Relaxed surfaces of CaPd4Al8 (I4/mmm)

Miller indices refer to the conventional cell with roughly a = 8.9 Å, c = 5.5 Å. A slab's termination, or an adsorbate's site, needn't be the most stable one. Unless it was free, the lattice is the bulk crystal's, which may come from another functional.

A (100) slab (16 Al, 2 Ca and 8 Pd atoms), relaxed in RPBE with the first 12 atoms held:
26
Lattice="5.4982 0 0 0 8.9325 0 0 0 22.6024" pbc="T T F"
Al 2.749 0 9.506
Pd 1.375 2.233 9.743
Pd 4.124 2.233 9.743
Pd 1.375 6.699 9.743
Pd 4.124 6.699 9.743
Al 0 4.466 9.98
Al 0 0 10.626
Al 2.749 1.35 11.976
Al 0 2.47 11.976
Ca 2.749 4.466 11.976
Al 0 6.462 11.976
Al 2.749 7.582 11.976
Ca 0 0 7.367
Al 2.749 1.988 7.411
Al 2.749 6.945 7.411
Al 0 3.147 7.511
Al 0 5.786 7.511
Al 2.749 4.466 8.737
Al 0 0 13.559
Pd 1.4 2.285 14.09
Pd 4.098 2.285 14.09
Pd 1.4 6.648 14.09
Pd 4.098 6.648 14.09
Al 0 4.466 14.244
Al 2.749 0 14.41
Al 2.749 4.466 14.956

A (100) slab (16 Al, 2 Ca and 8 Pd atoms), relaxed in RPBE with the first 13 atoms held:
26
Lattice="5.4982 0 0 0 8.9325 0 0 0 22.6024" pbc="T T F"
Ca 0 0 6.117
Al 2.749 1.988 6.161
Al 2.749 6.945 6.161
Al 0 3.147 6.261
Al 0 5.786 6.261
Al 2.749 4.466 7.487
Al 2.749 0 8.256
Pd 1.375 2.233 8.493
Pd 4.124 2.233 8.493
Pd 1.375 6.699 8.493
Pd 4.124 6.699 8.493
Al 0 4.466 8.73
Al 0 0 9.376
Ca 2.749 4.466 10.618
Al 2.749 1.334 10.694
Al 0 2.44 10.717
Al 0 6.493 10.717
Al 2.749 7.598 10.694
Al 0 0 12.317
Pd 1.401 2.284 12.817
Pd 4.097 2.284 12.817
Pd 1.401 6.649 12.817
Pd 4.097 6.649 12.817
Al 0 4.466 12.95
Al 2.749 0 13.143
Al 2.749 4.466 13.631

A (100) slab (16 Al, 2 Ca and 8 Pd atoms), relaxed in RPBE with the first 13 atoms held:
26
Lattice="5.4982 0 0 0 8.9325 0 0 0 22.6024" pbc="T T F"
Al 2.749 4.466 6.397
Al 2.749 0 6.942
Al 0 4.466 7.108
Pd 1.4 2.285 7.262
Pd 4.098 2.285 7.262
Pd 1.4 6.648 7.262
Pd 4.098 6.648 7.262
Al 0 0 7.793
Al 2.749 1.35 9.376
Al 0 2.47 9.376
Ca 2.749 4.466 9.376
Al 0 6.462 9.376
Al 2.749 7.582 9.376
Al 0 0 10.731
Al 0 4.466 11.358
Pd 1.379 2.234 11.544
Pd 4.119 2.234 11.544
Pd 1.379 6.699 11.544
Pd 4.119 6.699 11.544
Al 2.749 0 11.962
Al 2.749 4.466 12.588
Al 0 3.144 13.812
Al 0 5.788 13.812
Al 2.749 2.035 13.924
Al 2.749 6.897 13.924
Ca 0 0 13.991

A (100) slab with C added as an adsorbate (32 Al, 1 C, 4 Ca and 16 Pd atoms), relaxed in RPBE with the first 26 atoms held:
53
Lattice="5.4982 8.9325 0 -5.4982 8.9325 0 0 0 22.6024" pbc="T T F"
Al -2.749 4.466 6.397
Al 2.749 4.466 6.397
Al -2.749 8.933 6.942
Al 2.749 8.933 6.942
Al 0 4.466 7.108
Al 0 13.399 7.108
Pd -1.4 2.285 7.262
Pd 1.4 2.285 7.262
Pd -1.4 6.648 7.262
Pd 1.4 6.648 7.262
Pd -1.4 11.217 7.262
Pd 1.4 11.217 7.262
Pd -1.4 15.58 7.262
Pd 1.4 15.58 7.262
Al 0 0 7.793
Al 0 8.933 7.793
Al 0 2.47 9.376
Ca -2.749 4.466 9.376
Ca 2.749 4.466 9.376
Al 0 6.462 9.376
Al -2.749 7.582 9.376
Al 2.749 7.582 9.376
Al -2.749 10.283 9.376
Al 2.749 10.283 9.376
Al 0 11.403 9.376
Al 0 15.395 9.376
Al -5.478 8.933 10.73
Al -0.025 8.933 10.727
Al 0.003 4.466 11.363
Al 0.003 13.399 11.363
Pd 1.372 6.728 11.537
Pd 4.128 6.72 11.544
Pd 1.372 11.137 11.537
Pd 4.128 11.145 11.544
Pd 1.388 2.262 11.551
Pd -1.386 6.66 11.56
Pd -1.386 11.205 11.56
Pd 1.388 15.603 11.551
Al -2.747 8.933 11.942
Al 2.751 8.933 11.983
Al 2.744 4.462 12.557
Al 2.744 13.403 12.557
Al -0.023 3.147 13.811
Al 0.041 5.784 13.81
Al 0.041 12.081 13.81
Al -0.023 14.718 13.811
Al 2.751 6.876 13.912
Al -2.751 6.973 13.922
Al -2.751 10.892 13.922
Al 2.751 10.989 13.912
Ca -5.357 8.933 14.017
C -2.745 8.933 14.028
Ca -0.137 8.933 14.011

A (100) slab with C added as an adsorbate (32 Al, 1 C, 4 Ca and 16 Pd atoms), relaxed in RPBE with the first 26 atoms held:
53
Lattice="5.4982 8.9325 0 -5.4982 8.9325 0 0 0 22.6024" pbc="T T F"
Al -2.749 4.466 6.397
Al 2.749 4.466 6.397
Al -2.749 8.933 6.942
Al 2.749 8.933 6.942
Al 0 4.466 7.108
Al 0 13.399 7.108
Pd -1.4 2.285 7.262
Pd 1.4 2.285 7.262
Pd -1.4 6.648 7.262
Pd 1.4 6.648 7.262
Pd -1.4 11.217 7.262
Pd 1.4 11.217 7.262
Pd -1.4 15.58 7.262
Pd 1.4 15.58 7.262
Al 0 0 7.793
Al 0 8.933 7.793
Al 0 2.47 9.376
Ca -2.749 4.466 9.376
Ca 2.749 4.466 9.376
Al 0 6.462 9.376
Al -2.749 7.582 9.376
Al 2.749 7.582 9.376
Al -2.749 10.283 9.376
Al 2.749 10.283 9.376
Al 0 11.403 9.376
Al 0 15.395 9.376
Al -5.453 8.933 10.722
Al -0.013 8.926 10.695
Al -0.058 4.475 11.305
Al -0.052 13.389 11.389
Pd -4.12 6.696 11.527
Pd -1.399 6.682 11.523
Pd 1.366 6.79 11.545
Pd -1.348 11.065 11.515
Pd 4.119 11.126 11.486
Pd 1.392 2.34 11.65
Pd 1.39 11.206 11.58
Pd -1.381 15.568 11.596
Al 2.803 8.935 11.817
Al -2.752 8.922 11.942
Al 2.72 13.369 12.583
Al 2.395 4.728 12.811
Al -0.209 3.036 13.739
Al 0.035 12.007 13.826
Al 0.17 14.683 13.834
Al -0.381 5.618 13.874
C 1.466 6.276 13.916
Al -2.777 6.925 13.927
Ca 0.164 8.667 13.935
Al 2.76 10.756 13.915
Al -2.644 11.001 13.857
Al 3.154 7.208 13.993
Ca -5.303 8.943 13.993

A (100) slab with CH3 added as an adsorbate (32 Al, 1 C, 4 Ca, 3 H and 16 Pd atoms), relaxed in RPBE with the first 26 atoms held:
56
Lattice="5.4982 8.9325 0 -5.4982 8.9325 0 0 0 22.6024" pbc="T T F"
Ca 0 0 6.117
Ca 0 8.933 6.117
Al -2.749 6.945 6.161
Al 2.749 6.945 6.161
Al -2.749 10.92 6.161
Al 2.749 10.92 6.161
Al 0 3.147 6.261
Al 0 5.786 6.261
Al 0 12.08 6.261
Al 0 14.718 6.261
Al -2.749 4.466 7.487
Al 2.749 4.466 7.487
Al -2.749 8.933 8.256
Al 2.749 8.933 8.256
Pd -1.375 2.233 8.493
Pd 1.375 2.233 8.493
Pd -4.124 6.699 8.493
Pd -1.375 6.699 8.493
Pd 1.375 6.699 8.493
Pd 4.124 6.699 8.493
Pd -1.375 11.166 8.493
Pd 1.375 11.166 8.493
Al 0 4.466 8.73
Al 0 13.399 8.73
Al 0 0 9.376
Al 0 8.933 9.376
Ca -2.749 4.466 10.601
Al -0.007 2.444 10.707
Al -0.008 6.488 10.707
Al -2.749 7.595 10.687
Al 2.749 7.605 10.683
Al -2.749 10.261 10.684
Al 2.749 10.271 10.688
Al 0.007 11.377 10.707
Al 0.007 15.421 10.707
Ca 2.749 4.467 10.787
Al 0 0 12.328
Al -0.001 8.933 12.328
Pd -1.403 2.286 12.811
Pd -1.402 6.647 12.811
Pd 1.397 6.677 12.793
Pd 4.101 6.676 12.794
Pd -4.102 11.189 12.792
Pd -1.397 11.19 12.794
Pd 1.402 11.219 12.811
Pd 1.402 15.579 12.811
Al 0.023 4.466 12.92
Al -0.023 13.399 12.919
Al -2.749 8.926 13.145
Al 2.749 8.94 13.146
Al -2.749 4.467 13.608
Al 2.749 4.468 13.955
C 2.743 4.463 15.952
H 2.035 5.207 16.346
H -3.043 12.409 16.345
H -1.757 13.64 16.348

A (100) slab with CH3 added as an adsorbate (32 Al, 1 C, 4 Ca, 3 H and 16 Pd atoms), relaxed in RPBE with the first 26 atoms held:
56
Lattice="5.4982 8.9325 0 -5.4982 8.9325 0 0 0 22.6024" pbc="T T F"
Al -2.749 4.466 6.397
Al 2.749 4.466 6.397
Al -2.749 8.933 6.942
Al 2.749 8.933 6.942
Al 0 4.466 7.108
Al 0 13.399 7.108
Pd -1.4 2.285 7.262
Pd 1.4 2.285 7.262
Pd -1.4 6.648 7.262
Pd 1.4 6.648 7.262
Pd -1.4 11.217 7.262
Pd 1.4 11.217 7.262
Pd -1.4 15.58 7.262
Pd 1.4 15.58 7.262
Al 0 0 7.793
Al 0 8.933 7.793
Al 0 2.47 9.376
Ca -2.749 4.466 9.376
Ca 2.749 4.466 9.376
Al 0 6.462 9.376
Al -2.749 7.582 9.376
Al 2.749 7.582 9.376
Al -2.749 10.283 9.376
Al 2.749 10.283 9.376
Al 0 11.403 9.376
Al 0 15.395 9.376
Al -5.478 8.936 10.723
Al -0.02 8.936 10.723
Al 0.004 4.471 11.323
Al -0.004 13.404 11.323
Pd 1.392 6.707 11.485
Pd 4.106 6.707 11.485
Pd -4.114 11.168 11.511
Pd -1.384 11.168 11.511
Pd -1.374 2.238 11.558
Pd 1.374 11.171 11.558
Pd -4.134 6.718 11.676
Pd -1.364 6.718 11.676
Al 2.749 8.947 11.936
Al -2.749 8.938 11.99
Al 2.749 4.475 12.576
Al 2.749 13.381 12.574
Al 0.046 3.151 13.778
Al 0.209 5.768 13.752
Al -0.046 12.083 13.778
Al -0.209 14.701 13.752
Al -2.749 6.829 13.926
Al 2.749 6.935 13.896
Al -2.749 10.981 13.888
Al 2.749 11.004 13.928
Ca 0.044 8.944 13.952
Ca 5.454 8.944 13.952
C -2.749 7.163 15.928
H -3.632 7.715 16.286
H -1.866 7.715 16.286
H -2.749 6.185 16.433

A (001) slab (32 Al, 4 Ca and 16 Pd atoms), relaxed in r2SCAN+rVV10:
52
Lattice="8.7931 0 0 0 8.7931 0 0 0 25.8052" pbc="T T F"
Pd 2.127 2.127 7.736
Pd 6.667 6.667 7.736
Ca 0 0 8.713
Al 4.416 2.426 8.826
Al 2.426 4.416 8.826
Al 6.367 4.377 8.826
Al 4.377 6.367 8.826
Al 3.078 0.091 8.975
Al 0.091 3.078 8.975
Al 8.702 5.715 8.975
Al 5.715 8.702 8.975
Pd 6.698 2.095 9.942
Pd 2.095 6.698 9.942
Pd 2.307 2.307 10.404
Pd 6.486 6.486 10.404
Al 4.416 1.324 11.495
Al 1.324 4.416 11.495
Al 7.469 4.377 11.495
Al 4.377 7.469 11.495
Al 1.962 0 11.567
Al 6.831 0 11.567
Al 0 1.962 11.567
Ca 4.397 4.397 11.568
Al 0 6.831 11.567
Pd 6.515 2.278 12.723
Pd 2.278 6.515 12.723
Pd 2.119 2.119 13.082
Pd 6.674 6.674 13.082
Ca 0 0 14.237
Al 4.396 2.434 14.239
Al 2.434 4.396 14.239
Al 6.359 4.397 14.239
Al 4.397 6.359 14.239
Al 3.072 0.02 14.311
Al 0.02 3.072 14.311
Al 8.773 5.721 14.311
Al 5.721 8.773 14.311
Pd 6.704 2.089 15.401
Pd 2.089 6.704 15.401
Pd 2.302 2.302 15.863
Pd 6.491 6.491 15.863
Al 4.488 1.318 16.83
Al 7.475 4.305 16.83
Al 1.318 4.488 16.83
Al 4.305 7.475 16.83
Al 1.971 0.02 16.979
Al 0.02 1.971 16.979
Al 8.774 6.822 16.979
Al 6.822 8.774 16.979
Ca 4.397 4.397 17.092
Pd 6.523 2.27 18.069
Pd 2.27 6.523 18.069

A (321) slab (40 Al, 5 Ca and 20 Pd atoms), relaxed in r2SCAN+rVV10 with the first 19 atoms held:
65
Lattice="6.7771 0 0 1.4134 13.8435 0 0 0 26.1305" pbc="T T F"
Al 5.907 7.083 11.222
Al 1.987 1.743 11.517
Pd 5.168 4.712 11.954
Pd 5.875 11.633 11.954
Al 1.572 7.68 12.391
Al 4.429 2.34 12.686
Al 1.211 10.515 12.947
Al 2.645 4.623 12.965
Ca 0 0 13.065
Pd 3.389 0 13.065
Pd 4.095 6.922 13.065
Al 6.979 3.328 13.183
Al 5.546 9.22 13.165
Al 3.761 11.503 13.444
Al 6.619 6.163 13.739
Pd 2.316 2.21 14.176
Pd 3.023 9.132 14.176
Al 6.203 12.101 14.613
Al 2.284 6.761 14.908
Pd 3.486 2.56 7.82
Al 7.495 12.633 8.082
Ca 5.768 5.048 8.343
Al 3.354 7.3 8.298
Al 5.544 1.476 8.423
Al 3.066 0.181 8.605
Al 1.341 9.781 8.559
Pd 2.425 4.953 8.766
Al 5.78 8.359 8.752
Pd 3.062 11.71 8.758
Al 1.288 2.665 8.974
Al 5.556 11.196 9.18
Pd 1.227 7.299 9.642
Pd 0.634 0.272 9.758
Al 3.77 3.272 10.173
Al 1.243 11.742 10.569
Al 4.825 0.153 10.709
Pd 6.226 2.45 10.849
Al 3.323 6.11 10.756
Ca 3.537 9.434 10.804
Al 0.875 4.806 10.875
Pd 6.904 9.401 10.932
Al 3.801 12.725 10.952
Al 4.421 1.128 15.146
Pd 1.233 4.422 15.243
Al 7.307 9.046 15.223
Ca 4.644 4.41 15.317
Pd 1.963 11.37 15.273
Al 4.842 7.753 15.39
Al 3.4 13.634 15.382
Al 0.214 2.081 15.598
Al 4.411 10.632 16.013
Pd 7.59 13.542 16.333
Pd 7.007 6.63 16.452
Al 2.663 2.649 17.015
Al 6.863 11.209 17.19
Pd 5.77 8.972 17.322
Pd 5.193 1.978 17.404
Al 2.325 5.531 17.392
Al 5.168 13.588 17.425
Al 6.76 4.071 17.611
Ca 2.375 8.824 17.735
Al 2.758 12.263 17.66
Al 4.937 6.637 17.896
Al 0.814 1.042 18.03
Pd 4.271 4.34 18.226

A (111) slab (48 Al, 6 Ca and 24 Pd atoms), relaxed in r2SCAN+rVV10 with the first 29 atoms held:
78
Lattice="10.315 0 0 -2.8192 9.9222 0 0 0 26.6237" pbc="T T F"
Al 2.338 3.312 10.966
Al 4.949 6.768 10.966
Ca 7.496 2.13 11.584
Al 2.338 0.948 12.202
Al 7.223 7.414 12.202
Al 0.929 5.349 12.494
Al 2.604 7.567 12.494
Pd 4.917 0.182 12.602
Pd 10.075 0.182 12.602
Pd 3.507 5.143 12.602
Pd 8.665 5.143 12.602
Al 4.411 2.719 12.71
Al 6.086 4.936 12.71
Al -0.208 2.872 13.003
Al 4.677 9.338 13.003
Ca -0.481 8.156 13.621
Al 2.065 3.518 14.239
Al 4.677 6.974 14.239
Al 6.086 1.453 14.531
Al 7.761 3.671 14.531
Pd 3.507 1.247 14.639
Pd 8.665 1.247 14.639
Pd 2.098 6.208 14.639
Pd 7.255 6.208 14.639
Al 0.929 1.04 14.747
Al 6.749 8.745 14.747
Al -0.481 5.441 15.04
Al 2.13 8.898 15.04
Ca 4.677 4.26 15.658
Ca 10.271 0.033 7.436
Al -0.692 5.42 8.259
Al 2.093 9.107 8.259
Al 3.774 3.171 8.434
Al 5.477 5.425 8.434
Pd -0.171 7.922 8.535
Al 7.247 0.556 8.553
Pd 1.266 2.837 8.566
Al 8.941 2.799 8.553
Pd 5.113 7.929 8.566
Pd 6.437 2.93 8.715
Al 2.594 0.698 8.958
Al 7.534 7.236 8.958
Ca 2.313 6.045 9.295
Al 4.926 1.367 10.16
Al 7.527 4.81 10.16
Al 0.261 1.539 10.444
Al 6.087 9.25 10.444
Pd -0.201 4.076 10.577
Pd 4.917 4.078 10.604
Pd -1.641 9.032 10.59
Pd 3.52 9.002 10.577
Al -0.721 6.634 10.716
Al 0.918 8.803 10.716
Al -0.506 3.044 16.314
Al 4.43 9.577 16.314
Al -1.88 7.495 16.535
Al -0.228 9.682 16.535
Pd 2.072 2.317 16.648
Pd 0.666 7.289 16.639
Pd 5.833 7.296 16.648
Pd 7.248 2.317 16.655
Al 1.574 4.867 16.829
Al 3.245 7.078 16.829
Al 4.654 1.551 17.074
Al 7.276 5.022 17.074
Ca 9.861 0.343 18.026
Al -0.629 5.732 18.379
Al 1.81 8.96 18.379
Pd 5.705 3.482 18.527
Pd 0.537 3.455 18.619
Pd 4.32 8.461 18.619
Al 3.204 3.616 18.653
Al 4.893 5.852 18.653
Pd -0.853 8.437 18.676
Al 6.641 0.989 18.856
Al 8.36 3.264 18.856
Al 2.6 0.981 18.99
Al 7.263 7.154 18.99

A (321) slab (40 Al, 5 Ca and 20 Pd atoms), relaxed in r2SCAN+rVV10 with the first 24 atoms held:
65
Lattice="6.7771 0 0 1.4134 13.8435 0 0 0 25.6934" pbc="T T F"
Al 3.761 11.503 10.785
Al 6.619 6.163 11.08
Pd 2.316 2.21 11.517
Pd 3.023 9.132 11.517
Al 6.203 12.101 11.954
Al 2.284 6.761 12.249
Al 4.429 1.092 12.51
Al 7.276 9.044 12.528
Pd 1.243 4.42 12.628
Ca 4.632 4.42 12.628
Pd 1.95 11.342 12.628
Al 4.834 7.749 12.746
Al 3.401 13.641 12.728
Al 6.979 2.08 13.007
Al 4.473 10.583 13.302
Pd 6.947 6.631 13.739
Pd 7.654 13.552 13.739
Al 2.645 2.678 14.176
Al 6.916 11.181 14.471
Al 2.284 5.512 14.732
Al 5.131 13.464 14.75
Pd 5.168 1.919 14.85
Ca 2.486 8.841 14.85
Pd 5.875 8.841 14.85
Al 3.844 3.294 7.673
Al 1.219 11.687 7.877
Al 3.28 5.953 8.044
Ca 3.674 9.494 7.963
Al 4.563 0.345 8.123
Al 0.939 4.526 8.219
Pd 6.242 2.29 8.32
Al 3.628 12.779 8.312
Pd 7.055 9.317 8.376
Al 5.976 7.068 8.521
Al 1.971 1.755 8.746
Pd 5.862 11.719 9.198
Pd 5.283 4.717 9.285
Al 1.639 7.657 9.682
Al 4.441 2.331 10.115
Al 2.664 4.6 10.305
Al 1.184 10.522 10.321
Ca 6.746 0.006 10.371
Pd 4.079 6.875 10.409
Al 6.985 3.278 10.543
Al 5.511 9.239 10.468
Pd 4.752 13.826 10.484
Al 6.613 4.23 14.971
Al 2.692 12.155 14.958
Al 4.829 6.508 15.139
Al 0.864 1.161 15.512
Pd 4.043 4.12 15.892
Pd 4.867 11.056 16
Al 7.286 7.061 16.571
Al 3.347 1.762 16.726
Pd 3.637 13.331 16.919
Pd 3.02 6.392 16.966
Al 6.956 9.959 16.966
Al 1.59 4.176 17.078
Al 4.609 8.475 17.176
Al 5.875 2.891 17.267
Ca 7.034 13.258 17.313
Al 2.818 11.035 17.493
Al 5.378 5.538 17.608
Pd 2.119 8.752 17.787
Pd 1.156 1.829 17.891

A (312) slab (48 Al, 6 Ca and 24 Pd atoms), relaxed in r2SCAN+rVV10 with the first 33 atoms held:
78
Lattice="6.7771 0 0 2.4862 15.8917 0 0 0 27.272" pbc="T T F"
Al 5.546 11.717 11.345
Al 5.907 7.203 11.381
Al 6.979 2.972 11.587
Al 2.645 4.239 11.932
Pd 2.316 1.54 12.019
Ca 3.559 9.486 12.019
Pd 6.947 9.486 12.019
Al 4.473 14.733 12.106
Al 4.429 0.109 12.452
Al 1.572 7.255 12.694
Al 7.988 11.77 12.657
Pd 4.095 6.283 12.987
Pd 8.727 14.229 12.987
Al 0.202 0.797 13.317
Al 6.619 5.312 13.281
Al 3.761 12.458 13.522
Al 6.203 13.725 13.868
Pd 1.243 3.08 13.955
Ca 4.632 3.08 13.955
Al 5.546 8.328 14.042
Pd 5.875 11.026 13.955
Al 7.988 9.595 14.388
Al 2.645 0.849 14.629
Al 2.284 5.364 14.593
Pd 3.023 7.824 14.923
Pd 7.654 15.769 14.923
Al 3.401 14.798 15.216
Al 3.761 10.283 15.253
Al 4.834 6.052 15.458
Al 7.276 7.319 15.803
Pd 6.947 4.621 15.891
Pd 4.802 12.567 15.891
Ca 8.191 12.567 15.891
Al 1.394 4.153 7.749
Ca 5.834 6.494 8.019
Pd 2.6 6.246 8.255
Al 6.509 11.891 8.602
Al 2.219 12.755 8.584
Al 3.354 8.655 8.731
Al 3.867 4.145 8.864
Pd 6.383 3.231 9.143
Pd 4.141 11.04 9.171
Al 4.721 13.666 9.381
Al 2.029 2.254 9.521
Al 5.921 9.358 9.628
Ca 6.678 0.033 9.826
Al 8.393 10.537 9.947
Pd 1.243 7.924 10.048
Pd 5.823 15.77 10.139
Al 0.901 5.31 10.243
Al 3.385 6.519 10.545
Al 4.468 2.212 10.657
Al 7.26 13.68 10.747
Pd 5.168 4.707 11.103
Pd 3.024 12.662 11.082
Al 6.597 1.934 15.99
Al 2.291 3.206 16.29
Al 6.216 10.335 16.54
Al 5.818 14.872 16.569
Pd 4.046 1.43 16.818
Pd 1.957 9.38 16.824
Al 4.505 8.378 17.09
Al 4.797 3.948 17.252
Al 8.397 15.461 17.439
Pd 3.707 14.22 17.743
Al 1.572 0.902 17.828
Pd 5.936 6.224 17.803
Al 3.317 11.618 18.006
Ca 2.568 6.164 18.082
Al 5.853 12.746 18.275
Al 7.242 3.911 18.438
Al 7.001 8.421 18.531
Al 5.663 1.849 18.726
Pd 2.813 3.073 18.656
Pd 7.566 10.974 18.663
Al 2.717 9.337 19.314
Al 5.249 10.36 19.373
Pd 4.725 7.981 19.546
